Relaxed surfaces of Zn2BiSb3 (P21/c)

Miller indices refer to the conventional cell with roughly a = 10.3 Å, b = 8.6 Å, c = 8.9 Å, beta = 102.6°. A slab's termination, or an adsorbate's site, needn't be the most stable one. Unless it was free, the lattice is the bulk crystal's, which may come from another functional.

A (100) slab (8 Bi, 24 Sb and 16 Zn atoms), relaxed in r2SCAN:
48
Lattice="8.5819 0 0 0 8.9555 0 0 0 32.4033" pbc="T T F"
Sb 0.606 1.146 7.064
Sb 3.685 5.624 7.064
Zn 3.103 1.134 7.854
Zn 1.188 5.612 7.854
Sb 4.276 3.361 8.709
Sb 0.015 7.839 8.709
Sb 0.072 3.378 8.762
Sb 4.219 7.856 8.762
Zn 6.449 3.367 10.189
Zn 6.424 7.845 10.189
Bi 2.2 3.343 10.767
Bi 2.091 7.821 10.767
Bi 6.381 1.127 11.657
Bi 6.492 5.605 11.657
Zn 2.146 1.103 12.251
Zn 2.145 5.58 12.251
Sb 8.493 1.037 13.644
Sb 4.379 5.515 13.644
Sb 4.334 1.191 13.705
Sb 8.539 5.668 13.705
Zn 5.138 3.367 15.066
Zn 7.735 7.845 15.066
Sb 7.838 3.341 15.198
Sb 5.035 7.818 15.198
Sb 3.547 3.377 17.205
Sb 0.744 7.855 17.205
Zn 0.847 3.351 17.338
Zn 3.444 7.828 17.338
Sb 4.248 1.049 18.699
Sb 0.043 5.527 18.699
Sb 0.088 1.203 18.76
Sb 4.202 5.681 18.76
Zn 6.436 1.137 20.152
Zn 6.437 5.615 20.152
Bi 2.201 1.113 20.747
Bi 2.09 5.59 20.747
Bi 6.491 3.374 21.637
Bi 6.382 7.852 21.637
Zn 2.158 3.351 22.214
Zn 2.133 7.828 22.214
Sb 4.363 3.339 23.641
Sb 8.51 7.817 23.641
Sb 8.567 3.356 23.694
Sb 4.306 7.834 23.694
Zn 5.479 1.106 24.549
Zn 7.393 5.584 24.549
Sb 7.976 1.094 25.34
Sb 4.897 5.572 25.34

A (110) slab (8 Bi, 24 Sb and 16 Zn atoms), relaxed in r2SCAN:
48
Lattice="8.9555 0 0 -2.2386 13.1605 0 0 0 25.5866" pbc="T T F"
Sb -1.099 11.349 7.378
Sb 5.603 6.685 7.743
Zn 7.896 2.491 7.837
Sb 1.095 6.826 7.763
Zn 3.334 2.506 7.885
Sb 5.635 13.057 7.91
Sb 1.097 13.067 7.967
Bi 1.131 3.949 8.09
Bi 5.619 3.813 8.211
Zn 3.368 11.759 8.269
Zn 3.367 6.998 9.222
Sb -1.152 7.255 9.483
Zn -1.12 9.92 9.645
Sb 3.389 9.649 9.83
Bi 7.805 0.23 10.83
Bi 3.324 0.142 10.889
Sb 1.046 3.886 11.023
Sb 5.659 3.889 11.13
Sb 1.02 10.418 11.224
Sb 5.727 10.513 11.223
Zn 7.845 5.441 11.457
Sb 3.34 5.498 11.513
Zn 5.546 1.348 11.767
Zn 1.097 1.365 11.756
Zn 1.143 10.135 13.83
Zn 5.65 10.153 13.819
Sb 7.855 6.002 14.074
Zn 3.35 6.059 14.13
Sb 5.468 0.987 14.363
Sb 1.22 1.082 14.363
Sb 5.536 7.611 14.457
Sb 1.194 7.614 14.564
Bi -1.084 11.359 14.698
Bi 3.39 11.271 14.756
Sb 7.807 1.851 15.756
Zn 3.36 1.581 15.942
Sb 3.392 4.245 16.104
Zn 7.828 4.502 16.364
Zn 5.588 12.901 17.318
Bi 5.577 7.687 17.375
Bi 1.109 7.551 17.497
Sb -1.096 11.593 17.62
Zn -1.094 8.994 17.702
Zn 3.299 9.009 17.749
Sb 3.322 11.604 17.677
Sb 1.144 4.674 17.823
Sb 5.593 4.815 17.843
Sb 3.339 0.151 18.208

A (001) slab (8 Bi, 24 Sb and 16 Zn atoms), relaxed in r2SCAN:
48
Lattice="8.5819 0 0 0 10.2255 0 0 0 31.4863" pbc="T T F"
Sb 0.595 5.697 7.667
Bi 6.516 9.908 7.66
Zn 3.164 5.8 8.339
Sb 4.428 8.173 8.753
Sb 0.096 8.303 8.901
Zn 2.369 9.674 8.92
Zn 6.549 1.79 9.566
Sb 4.374 3.739 9.592
Sb 8.486 3.827 9.775
Bi 2.139 1.91 9.972
Zn 5.111 7.684 11.251
Sb 7.797 7.485 11.452
Sb 3.556 5.545 11.677
Zn 0.837 5.379 11.753
Bi 6.436 1.312 12.323
Zn 2.132 0.847 12.524
Sb 4.323 9.601 12.881
Sb 8.527 9.661 13.107
Sb 0.043 4.547 14.113
Sb 4.179 4.57 14.249
Zn 6.396 3.181 14.298
Bi 2.102 2.584 14.623
Sb 4.982 8.577 15.469
Zn 7.698 8.682 15.491
Zn 3.408 6.444 15.996
Sb 0.691 6.55 16.018
Bi 6.393 2.317 16.863
Sb 8.47 0.332 17.237
Zn 2.105 1.721 17.189
Sb 4.334 0.355 17.374
Sb 4.236 5.466 18.379
Sb 0.032 5.526 18.605
Zn 6.423 4.054 18.962
Bi 2.145 3.589 19.164
Zn 5.128 9.748 19.734
Sb 7.847 9.582 19.81
Sb 3.506 7.641 20.034
Zn 0.82 7.443 20.236
Bi 6.429 2.992 21.515
Sb 4.195 1.075 21.711
Sb 0.083 1.162 21.895
Zn 2.258 3.111 21.92
Zn 6.66 5.453 22.566
Sb 4.387 6.824 22.585
Sb 0.137 6.954 22.733
Zn 7.455 9.327 23.148
Bi 2.225 5.219 23.826
Sb 4.886 9.429 23.819

A (20-1) slab (12 Bi, 36 Sb and 24 Zn atoms), relaxed in r2SCAN:
72
Lattice="8.5819 0 0 0 18.5789 0 0 0 29.6013" pbc="T T F"
Sb 7.719 11.753 7.138
Sb 8.187 14.541 7.059
Zn 5.302 12.12 8.054
Sb 3.88 14.37 8.141
Zn 1.566 15.632 8.381
Bi 1.899 18.293 8.408
Bi 6.314 15.758 8.923
Sb 4.847 7.676 9.55
Sb 8.411 10.6 9.672
Zn 6.3 18.328 9.729
Sb 4.296 10.441 9.788
Sb 3.607 3.172 10.052
Zn 7.326 8.235 10.156
Sb 3.924 0.385 10.39
Sb 0.055 0.543 10.488
Zn 1.207 2.963 10.946
Zn 2.055 11.18 10.865
Bi 2.526 13.897 10.906
Zn 6.539 14.504 11.276
Bi 6.389 11.775 11.403
Sb 7.732 4.187 12.023
Zn 4.945 4.135 12.087
Sb 8.525 6.927 12.119
Sb 4.347 6.755 12.19
Sb 0.222 15.004 12.489
Sb 4.405 15.278 12.658
Zn 3.387 17.776 12.702
Sb 0.711 17.75 12.899
Zn 2.169 7.628 13.338
Bi 2.106 10.336 13.402
Bi 6.423 7.985 13.819
Zn 6.453 10.687 13.865
Sb 4.978 0.389 14.478
Sb 8.52 2.998 14.511
Sb 4.35 3.16 14.494
Zn 7.673 0.447 14.681
Zn 0.909 14.047 14.921
Sb 4.232 11.334 15.107
Sb 0.062 11.496 15.09
Sb 3.604 14.105 15.123
Zn 2.129 3.807 15.736
Bi 2.158 6.509 15.783
Bi 6.475 4.158 16.199
Zn 6.413 6.866 16.263
Sb 7.871 15.323 16.702
Zn 5.195 15.298 16.899
Sb 4.177 17.795 16.944
Sb 8.36 18.069 17.112
Sb 4.235 7.739 17.411
Sb 0.057 7.567 17.483
Zn 3.637 10.359 17.514
Sb 0.85 10.308 17.578
Bi 2.193 2.719 18.198
Zn 2.043 18.569 18.325
Bi 6.056 0.597 18.695
Zn 6.527 3.314 18.736
Zn 7.375 11.531 18.655
Sb 8.527 13.951 19.114
Sb 4.658 14.109 19.212
Zn 1.256 6.259 19.445
Sb 4.975 11.322 19.549
Sb 4.286 4.053 19.814
Sb 0.171 3.894 19.929
Zn 2.282 14.745 19.872
Sb 3.735 6.818 20.051
Bi 2.268 17.315 20.679
Bi 6.683 14.78 21.193
Zn 7.016 17.441 21.22
Sb 4.702 0.124 21.461
Zn 3.28 2.374 21.547
Sb 0.863 2.741 22.463
Sb 0.395 18.533 22.542
